Relaxed structures from a DFT study of one Al atom on free-standing pristine monolayer 1H-MoS2, at 4% biaxial tension

They can include metastable forms and reference structures, such as a clean host or a free molecule. Learned potentials proposed many of the starting structures, and made any amorphous part.

A slab (AlMo27S54, net moment 1 μB), relaxed in r2SCAN+rVV10:
82
Lattice="14.8468 8.5718 0 -14.8468 8.5718 0 0 0 17" pbc="T T F"
S -1.654 0.956 6.137
S 1.652 0.956 6.137
S -6.609 3.817 6.101
S -3.312 3.813 6.106
S -0.001 3.801 6.116
S 3.31 3.813 6.106
S 6.607 3.817 6.101
S -11.554 6.672 6.119
S -8.255 6.673 6.101
S -4.955 6.668 6.098
S -1.652 6.659 6.102
S 1.65 6.659 6.102
S 4.953 6.668 6.097
S 8.253 6.673 6.101
S 11.552 6.672 6.118
S -9.89 9.531 6.105
S -6.595 9.529 6.098
S -3.3 9.519 6.098
S -0.001 9.512 6.101
S 3.298 9.519 6.098
S 6.593 9.529 6.098
S 9.888 9.531 6.105
S -4.941 12.383 6.103
S -1.646 12.37 6.105
S 1.644 12.37 6.105
S 4.939 12.383 6.103
S -0.001 15.233 6.139
Mo -0.001 1.919 7.648
Mo 3.326 1.919 7.625
Mo -8.257 4.768 7.617
Mo -4.961 4.77 7.618
Mo -1.657 4.761 7.624
Mo 1.654 4.761 7.624
Mo 4.959 4.77 7.618
Mo 8.254 4.768 7.617
Mo -13.187 7.615 7.648
Mo -9.894 7.626 7.624
Mo -6.601 7.623 7.615
Mo -3.304 7.616 7.615
Mo -0.001 7.612 7.617
Mo 3.301 7.616 7.614
Mo 6.599 7.623 7.614
Mo 9.892 7.626 7.624
Mo 13.185 7.615 7.648
Mo -8.238 10.484 7.618
Mo -4.946 10.475 7.615
Mo -1.651 10.463 7.618
Mo 1.649 10.463 7.619
Mo 4.944 10.475 7.615
Mo 8.236 10.484 7.618
Mo 11.519 10.491 7.625
Mo -3.293 13.327 7.624
Mo -0.001 13.3 7.626
Mo 3.291 13.327 7.625
S -6.611 3.818 9.133
S -3.321 3.825 9.138
S -0.001 3.828 9.149
S 3.319 3.825 9.137
S 6.609 3.818 9.133
S -11.532 6.658 9.147
S -8.247 6.672 9.134
S -4.956 6.672 9.132
S -1.654 6.667 9.133
S 1.652 6.667 9.133
S 4.954 6.672 9.132
S 8.245 6.672 9.134
S 11.53 6.659 9.147
S -9.875 9.532 9.138
S -6.591 9.527 9.132
S -3.304 9.516 9.132
S -0.001 9.509 9.134
S 3.302 9.516 9.132
S 6.589 9.527 9.132
S 9.873 9.532 9.138
S -4.947 12.377 9.133
S -1.653 12.356 9.14
S 1.651 12.356 9.14
S 4.945 12.377 9.133
S -1.667 0.964 9.162
S 1.665 0.965 9.162
S -0.001 15.217 9.16
Al -0.001 17.138 10.903

A slab (AlMo27S54, net moment 1 μB), relaxed in r2SCAN+rVV10:
82
Lattice="14.8468 8.5718 0 -14.8468 8.5718 0 0 0 17" pbc="T T F"
S -6.588 3.806 6.116
S -3.292 3.805 6.127
S 3.33 3.805 6.127
S -1.638 6.648 6.123
S 1.676 6.649 6.123
S -8.241 6.662 6.116
S -4.941 6.658 6.116
S 4.979 6.659 6.116
S 8.279 6.662 6.116
S -9.881 9.522 6.123
S -6.581 9.518 6.114
S -3.284 9.508 6.114
S 0.019 9.499 6.116
S 3.322 9.508 6.114
S 6.62 9.518 6.114
S 9.919 9.522 6.123
S -8.221 12.378 6.116
S -4.925 12.369 6.114
S -1.628 12.359 6.116
S 1.666 12.359 6.116
S 4.963 12.369 6.114
S -3.271 15.224 6.123
S 0.019 15.214 6.127
S 3.309 15.224 6.123
S -1.629 0.942 6.151
S 0.019 3.796 6.151
S -13.18 9.514 6.151
Mo -3.296 1.912 7.648
Mo -8.238 4.755 7.63
Mo -4.947 4.76 7.637
Mo -1.655 4.754 7.648
Mo 1.693 4.755 7.648
Mo 4.985 4.761 7.637
Mo -9.885 7.611 7.635
Mo -6.588 7.613 7.631
Mo -3.29 7.608 7.634
Mo 0.019 7.601 7.635
Mo 3.328 7.609 7.634
Mo 6.626 7.613 7.631
Mo 9.923 7.611 7.635
Mo -11.513 10.484 7.647
Mo -8.224 10.473 7.634
Mo -4.93 10.465 7.629
Mo -1.631 10.455 7.631
Mo 1.669 10.455 7.631
Mo 4.968 10.465 7.629
Mo 8.262 10.473 7.634
Mo -6.571 13.327 7.631
Mo -3.276 13.313 7.634
Mo 0.019 13.302 7.637
Mo 3.314 13.313 7.634
Mo -1.622 16.157 7.647
Mo 1.66 16.157 7.647
Mo 0.019 1.893 7.662
S -8.238 6.66 9.147
S 8.275 6.66 9.148
S -6.578 9.517 9.147
S -3.285 9.512 9.147
S 0.019 9.503 9.148
S 3.323 9.512 9.147
S 6.616 9.517 9.147
S -4.927 12.366 9.147
S 4.965 12.366 9.147
S -6.595 3.807 9.15
S -3.311 3.816 9.163
S 0.019 3.822 9.173
S 3.349 3.816 9.163
S -4.945 6.664 9.15
S -1.641 6.666 9.152
S 1.679 6.666 9.152
S 4.983 6.664 9.15
S -13.157 9.5 9.173
S -9.865 9.516 9.152
S 9.903 9.516 9.152
S 13.195 9.501 9.173
S -8.214 12.379 9.15
S -1.631 12.352 9.15
S 1.669 12.352 9.15
S -3.284 15.213 9.152
S 0.019 15.191 9.163
S 3.322 15.213 9.152
Al 0.019 1.893 10.886

A slab (AlMo27S54, net moment 1 μB), relaxed in r2SCAN+rVV10:
82
Lattice="14.8468 8.5718 0 -14.8468 8.5718 0 0 0 17" pbc="T T F"
S -3.858 14.794 6.566
S 7.988 6.534 6.909
S 10.173 9.392 6.905
S -6.54 3.787 6.989
S -3.239 3.92 7.041
S -8.237 6.64 7.029
S 4.885 6.641 7.033
S -4.93 6.667 7.04
S -6.632 9.455 7.037
S -3.294 9.495 7.035
S 0.028 9.531 7.039
S 3.318 9.527 7.015
S 6.619 9.503 6.971
S -5.1 12.187 6.957
S -8.336 12.297 7.029
S -1.598 12.35 6.997
S 4.962 12.389 7.009
S -1.472 1.335 7.056
S 3.296 3.807 7.1
S 0.09 3.908 7.129
S -11.581 6.694 7.095
S -1.615 6.699 7.069
S 1.661 6.703 7.067
S -9.902 9.493 7.078
S 1.668 12.404 7.053
S -13.145 9.549 7.168
S -0.311 15.403 7.398
Mo 12.262 7.916 7.513
Mo 9.671 7.416 8.319
Mo 8.319 10.42 8.445
Mo -3.421 13.188 8.358
Mo -3.196 2.059 8.545
Mo -4.922 4.767 8.55
Mo 6.55 7.592 8.509
Mo -4.987 10.402 8.544
Mo -1.642 10.473 8.536
Mo 4.986 10.473 8.507
Mo -6.691 13.254 8.501
Mo 6.638 13.296 8.518
Mo -1.608 4.836 8.614
Mo 1.699 4.846 8.629
Mo 4.94 4.75 8.581
Mo -9.864 7.583 8.582
Mo -6.596 7.58 8.559
Mo -3.286 7.624 8.57
Mo 3.306 7.647 8.564
Mo 0.022 7.661 8.585
Mo -8.254 10.425 8.577
Mo -11.491 10.483 8.642
Mo 1.692 10.48 8.551
Mo 0.043 13.281 8.619
Mo 3.331 13.333 8.562
Mo 0.174 2.067 8.709
Mo -13.124 7.67 8.71
Al -1.041 16.521 9.529
S 11.593 6.712 9.552
S 9.944 9.39 9.88
S 8.185 6.597 10.011
S 6.671 9.525 9.994
S -4.985 12.347 9.996
S 8.286 12.285 10.01
S -1.733 12.4 10.002
S 5.003 12.353 10.044
S 3.345 3.844 10.141
S -3.298 3.894 10.117
S -11.453 6.637 10.132
S -8.211 6.595 10.073
S -4.943 6.656 10.078
S -1.634 6.734 10.115
S 4.948 6.683 10.076
S 1.681 6.755 10.123
S -9.843 9.476 10.123
S -6.6 9.47 10.091
S -3.293 9.527 10.069
S 0.018 9.571 10.077
S 3.357 9.551 10.061
S -8.261 12.339 10.083
S 1.717 12.331 10.092
S 0.078 3.977 10.182
S -13.073 9.58 10.216
S -1.566 1.351 10.346
S 0.284 15.04 10.434

A slab (AlMo27S54, net moment 1 μB), relaxed in r2SCAN+rVV10:
82
Lattice="14.8468 8.5718 0 -14.8468 8.5718 0 0 0 17" pbc="T T F"
S -3.251 4.042 6.912
S 7.962 6.501 6.904
S 0.316 15.103 6.914
S -1.655 1.11 6.984
S -6.532 3.773 6.985
S 3.278 3.796 6.978
S 0.03 3.857 6.982
S -11.374 6.618 6.962
S -8.16 6.625 6.972
S 4.861 6.628 6.973
S 11.217 6.553 6.966
S -4.913 6.72 6.978
S 1.638 6.689 6.973
S -1.61 6.762 6.973
S 10.008 9.449 7.027
S -13.109 9.528 6.976
S -9.87 9.472 6.978
S -6.597 9.499 6.974
S 3.345 9.501 6.977
S 6.633 9.498 6.985
S -3.273 9.567 6.982
S 0.03 9.57 6.981
S -8.344 12.289 6.967
S -5.046 12.319 6.984
S 1.784 12.316 6.97
S 5.04 12.343 6.979
S -1.628 12.448 7.012
Mo 0.11 1.959 8.501
Mo -3.226 2.3 8.5
Mo -8.165 4.729 8.5
Mo 4.896 4.72 8.5
Mo -4.906 4.828 8.5
Mo 1.652 4.793 8.5
Mo -1.616 4.883 8.501
Mo 9.464 7.343 8.5
Mo -12.941 7.603 8.501
Mo -9.788 7.566 8.501
Mo -6.562 7.619 8.5
Mo 3.272 7.608 8.5
Mo 6.486 7.562 8.5
Mo -3.265 7.677 8.501
Mo 0.024 7.676 8.501
Mo 11.748 8.351 8.5
Mo -8.262 10.42 8.5
Mo -4.97 10.448 8.501
Mo 5.001 10.445 8.5
Mo 8.29 10.442 8.5
Mo -11.507 10.461 8.501
Mo -1.622 10.521 8.501
Mo 1.72 10.455 8.501
Mo -6.757 13.237 8.5
Mo 0.184 13.246 8.501
Mo -3.423 13.266 8.5
Mo 3.416 13.295 8.501
Al -0.748 16.27 8.501
S -1.656 1.11 10.017
S -6.532 3.773 10.016
S 3.278 3.797 10.022
S 0.03 3.857 10.019
S -11.374 6.618 10.039
S -8.16 6.625 10.029
S 4.861 6.628 10.027
S 11.217 6.553 10.034
S -4.913 6.72 10.023
S 1.638 6.689 10.028
S -1.611 6.762 10.028
S 10.008 9.448 9.973
S -13.109 9.528 10.025
S -9.87 9.472 10.023
S -6.598 9.499 10.027
S 3.345 9.501 10.024
S 6.633 9.497 10.016
S -3.273 9.567 10.019
S 0.03 9.57 10.021
S -8.344 12.289 10.034
S -5.046 12.319 10.016
S 1.784 12.316 10.031
S 5.04 12.343 10.022
S -1.628 12.448 9.989
S -3.251 4.042 10.089
S 7.962 6.502 10.096
S 0.316 15.103 10.088

A slab (AlMo27S54, net moment 1 μB), relaxed in r2SCAN+rVV10:
82
Lattice="14.8468 8.5718 0 -14.8468 8.5718 0 0 0 17" pbc="T T F"
S 0.5 14.949 6.554
S 1.691 1.034 7.094
S 3.318 3.826 7.144
S -11.398 6.638 7.083
S 1.674 6.699 7.143
S -9.866 9.498 7.132
S -6.614 9.486 7.143
S -3.305 9.498 7.144
S 0.037 9.509 7.132
S -1.701 12.303 7.095
S 1.749 12.266 7.083
S -3.298 3.916 7.172
S 0.027 3.888 7.16
S -8.202 6.619 7.16
S 8.156 6.611 7.172
S -4.948 6.676 7.169
S -1.633 6.701 7.155
S 4.941 6.661 7.169
S 3.364 9.507 7.16
S 6.656 9.519 7.215
S -8.27 12.349 7.155
S -5.003 12.318 7.161
S 5.013 12.344 7.165
S 8.281 12.333 7.215
S -1.638 1.032 7.345
S 9.949 9.494 7.316
S -3.361 15.189 7.346
Al -1.172 15.919 7.401
Mo -13.098 7.641 8.478
Mo 0.03 13.236 8.478
Mo -11.514 10.47 8.639
Mo -1.627 10.45 8.64
Mo 3.334 13.313 8.631
Mo 0.122 2.031 8.707
Mo 4.944 4.746 8.677
Mo -4.946 4.807 8.713
Mo -1.629 4.836 8.696
Mo 1.679 4.814 8.667
Mo -9.851 7.589 8.653
Mo -6.598 7.608 8.683
Mo -3.289 7.63 8.678
Mo 0.025 7.64 8.666
Mo 3.308 7.624 8.682
Mo 6.56 7.593 8.712
Mo -8.254 10.443 8.666
Mo -4.98 10.424 8.667
Mo 1.698 10.45 8.653
Mo 4.983 10.462 8.705
Mo -3.348 13.164 8.707
Mo -6.653 13.278 8.695
Mo 6.628 13.311 8.705
Mo -3.257 2.152 8.789
Mo 9.705 7.458 8.789
Mo 8.29 10.452 8.76
Mo 12.301 8.135 9.327
S -0.321 15.423 9.59
S -13.142 9.474 10.126
S -1.579 12.358 10.127
S 1.63 12.408 10.106
S 3.266 15.241 10.106
S -6.578 3.806 10.247
S 3.305 3.795 10.178
S 0.073 3.917 10.209
S 4.911 6.642 10.214
S -8.239 6.65 10.209
S -4.947 6.711 10.214
S -1.621 6.727 10.203
S 1.665 6.697 10.198
S -9.894 9.493 10.174
S -6.618 9.495 10.198
S -3.284 9.526 10.178
S 0.028 9.535 10.174
S 3.318 9.524 10.209
S 6.611 9.507 10.247
S -8.287 12.326 10.202
S -5.006 12.264 10.21
S 4.946 12.383 10.2
S -3.299 3.999 10.281
S 8.083 6.57 10.28
S 10.033 9.445 10.261
S -1.579 1.389 10.445
S -3.644 14.959 10.446

A slab (AlMo27S54, net moment 1 μB), relaxed in r2SCAN+rVV10:
82
Lattice="14.8468 8.5718 0 -14.8468 8.5718 0 0 0 17" pbc="T T F"
S -0.001 4.076 6.906
S -11.318 6.534 6.906
S 11.316 6.533 6.907
S -1.669 0.962 7.024
S 1.668 0.964 7.024
S -6.543 3.777 6.981
S -3.272 3.834 6.993
S 3.27 3.835 6.993
S 6.54 3.777 6.981
S -8.153 6.618 6.974
S 8.151 6.618 6.974
S -4.914 6.668 6.978
S 4.912 6.668 6.977
S -1.656 6.774 6.975
S 1.654 6.775 6.975
S -9.891 9.486 6.993
S -6.617 9.492 6.978
S 6.614 9.493 6.977
S 9.889 9.487 6.992
S -3.319 9.554 6.978
S -0.001 9.59 6.982
S 3.317 9.555 6.978
S -5.04 12.322 6.975
S 5.038 12.323 6.975
S -1.687 12.393 6.993
S 1.684 12.394 6.993
S -0.002 15.217 7.025
Al 0 0 8.501
Mo -3.306 1.908 8.5
Mo 3.305 1.909 8.5
Mo -0.001 2.362 8.5
Mo -8.174 4.718 8.5
Mo 8.172 4.718 8.5
Mo -4.913 4.767 8.5
Mo 4.911 4.768 8.5
Mo -1.639 4.895 8.5
Mo 1.637 4.896 8.5
Mo -12.802 7.391 8.5
Mo 12.8 7.39 8.5
Mo -9.789 7.542 8.5
Mo 9.787 7.543 8.5
Mo -6.558 7.595 8.5
Mo 6.555 7.596 8.5
Mo -3.301 7.667 8.5
Mo -0.001 7.707 8.5
Mo 3.298 7.668 8.5
Mo -8.263 10.442 8.5
Mo 8.261 10.442 8.5
Mo -4.992 10.452 8.5
Mo -1.674 10.505 8.5
Mo 1.671 10.506 8.5
Mo 4.99 10.452 8.5
Mo -3.421 13.276 8.5
Mo -0.001 13.327 8.5
Mo 3.419 13.277 8.5
S -1.67 0.962 9.976
S 1.668 0.964 9.976
S -6.543 3.776 10.018
S -3.272 3.834 10.007
S 3.27 3.835 10.007
S 6.541 3.777 10.018
S -8.153 6.618 10.025
S 8.151 6.618 10.025
S -4.914 6.668 10.022
S 4.912 6.668 10.022
S -1.656 6.774 10.025
S 1.654 6.775 10.025
S -9.891 9.487 10.007
S -6.617 9.492 10.022
S 6.614 9.493 10.022
S 9.889 9.487 10.007
S -3.319 9.554 10.022
S -0.001 9.59 10.019
S 3.317 9.555 10.022
S -5.041 12.323 10.025
S 5.038 12.323 10.025
S -1.687 12.393 10.007
S 1.684 12.394 10.007
S -0.002 15.217 9.976
S -0.001 4.076 10.093
S -11.318 6.534 10.094
S 11.315 6.533 10.093

A slab (AlMo27S54, net moment 1 μB), relaxed in r2SCAN+rVV10:
82
Lattice="14.8468 8.5718 0 -14.8468 8.5718 0 0 0 17" pbc="T T F"
S 11.184 6.457 6.63
S -6.608 3.823 6.92
S -3.304 3.846 6.944
S 6.553 3.784 6.919
S 4.91 6.65 6.92
S 8.119 6.644 6.855
S -8.251 6.663 6.936
S -4.955 6.679 6.919
S -1.647 6.668 6.933
S 1.645 6.668 6.936
S -6.634 9.5 6.92
S -3.308 9.508 6.912
S 0.007 9.51 6.92
S 3.306 9.514 6.919
S 6.58 9.525 6.912
S 9.889 9.585 6.903
S -5.034 12.282 6.855
S -1.601 12.343 6.902
S 1.678 12.361 6.944
S 4.95 12.385 6.933
S -1.626 1.134 6.954
S 0.024 3.814 6.996
S 3.287 3.796 6.967
S -11.533 6.686 6.996
S -9.916 9.521 6.967
S 0.166 15.171 6.957
S 1.651 0.954 7.057
Mo 12.984 7.501 7.647
Mo 9.773 7.608 8.316
Mo -3.371 13.231 8.316
Mo 8.213 4.742 8.402
Mo -8.244 4.758 8.45
Mo -4.962 4.791 8.443
Mo -6.602 7.616 8.448
Mo -3.305 7.624 8.44
Mo -0.001 7.626 8.45
Mo 3.294 7.619 8.448
Mo 6.557 7.606 8.423
Mo -4.982 10.448 8.423
Mo -1.654 10.462 8.426
Mo 1.668 10.451 8.443
Mo 4.95 10.47 8.44
Mo 8.234 10.481 8.426
Mo 3.316 1.915 8.519
Mo -3.332 1.975 8.483
Mo -1.65 4.793 8.472
Mo 1.662 4.795 8.483
Mo 4.938 4.761 8.458
Mo -9.863 7.614 8.483
Mo -8.255 10.468 8.458
Mo 0.043 13.271 8.484
Mo 3.326 13.319 8.472
Mo 0.053 1.974 8.588
Mo -13.112 7.632 8.589
S 11.647 6.725 9.573
S 8.23 6.656 9.909
S -3.311 9.527 9.947
S 6.595 9.513 9.947
S 9.865 9.483 9.91
S -4.967 12.372 9.909
S -1.702 12.373 9.911
S 3.316 3.841 10.008
S 6.604 3.813 9.96
S -3.344 3.883 9.975
S 0.031 3.918 10.024
S -11.439 6.64 10.024
S -8.217 6.651 9.983
S -4.952 6.684 9.965
S -1.658 6.697 9.975
S 1.651 6.703 9.983
S 4.939 6.669 9.968
Al 13.655 7.884 10.013
S -9.863 9.524 10.008
S -6.602 9.516 9.968
S -0.007 9.527 9.959
S 3.312 9.514 9.965
S 1.69 12.307 9.975
S 4.971 12.36 9.975
S 8.246 12.375 9.959
S 1.709 0.987 10.079
S -1.67 1.409 10.369
S 0.384 14.993 10.37

A slab (AlMo27S54, net moment 1 μB), relaxed in r2SCAN+rVV10:
82
Lattice="14.8468 8.5718 0 -14.8468 8.5718 0 0 0 17" pbc="T T F"
Al -1.327 16.004 6.488
S 0.556 14.917 6.905
S 1.662 0.99 7.361
S -0.008 3.847 7.424
S 3.3 3.83 7.418
S 6.592 3.818 7.436
S -11.417 6.648 7.379
S -8.22 6.661 7.437
S -4.955 6.675 7.445
S -1.66 6.668 7.436
S 1.649 6.676 7.432
S 4.939 6.667 7.445
S -9.877 9.531 7.413
S -6.608 9.52 7.432
S -3.317 9.512 7.418
S 0.004 9.502 7.413
S 3.318 9.501 7.437
S 1.731 12.277 7.379
S -4.986 12.369 7.424
S -1.676 12.352 7.36
S 4.983 12.361 7.43
S -1.691 0.997 7.452
S -6.605 3.816 7.46
S -3.329 3.837 7.456
S 8.209 6.678 7.456
S 11.488 6.68 7.452
S 6.59 9.526 7.46
S 9.853 9.549 7.474
Mo -13.137 7.603 8.793
Mo 0.044 13.288 8.794
Mo 0.014 1.937 8.915
Mo 3.301 1.907 8.908
Mo 1.646 4.774 8.943
Mo -9.867 7.624 8.937
Mo -0.006 7.619 8.948
Mo 1.661 10.447 8.937
Mo -8.252 10.481 8.948
Mo -4.962 10.473 8.943
Mo -1.651 10.473 8.908
Mo -3.32 13.305 8.915
Mo 3.327 13.318 8.915
Mo -3.354 1.955 8.99
Mo -8.248 4.767 8.968
Mo -4.963 4.787 8.976
Mo -1.66 4.774 8.961
Mo 4.94 4.761 8.954
Mo 8.232 4.764 8.961
Mo -6.597 7.627 8.963
Mo -3.304 7.627 8.954
Mo 3.293 7.613 8.963
Mo 6.57 7.618 8.976
Mo 9.826 7.641 8.99
Mo 4.945 10.473 8.968
Mo 8.222 10.491 8.989
Mo 13.02 7.722 9.087
S -0.011 15.244 10.247
S -13.196 9.479 10.383
S -1.61 12.402 10.383
S 1.631 12.395 10.403
S 3.278 15.248 10.402
S -1.649 1.064 10.497
S -6.613 3.831 10.5
S -3.318 3.849 10.5
S 0.011 3.814 10.46
S 3.286 3.793 10.454
S 6.587 3.806 10.474
S 11.451 6.61 10.496
S -8.25 6.678 10.481
S -4.95 6.692 10.488
S -1.653 6.678 10.474
S 1.637 6.667 10.473
S 4.926 6.654 10.488
S 8.204 6.662 10.5
S -9.914 9.532 10.452
S -6.605 9.534 10.473
S -3.293 9.543 10.454
S -0.015 9.533 10.452
S 3.289 9.519 10.482
S 6.573 9.525 10.5
S 9.86 9.545 10.512
S -4.947 12.37 10.459
S 4.936 12.389 10.474
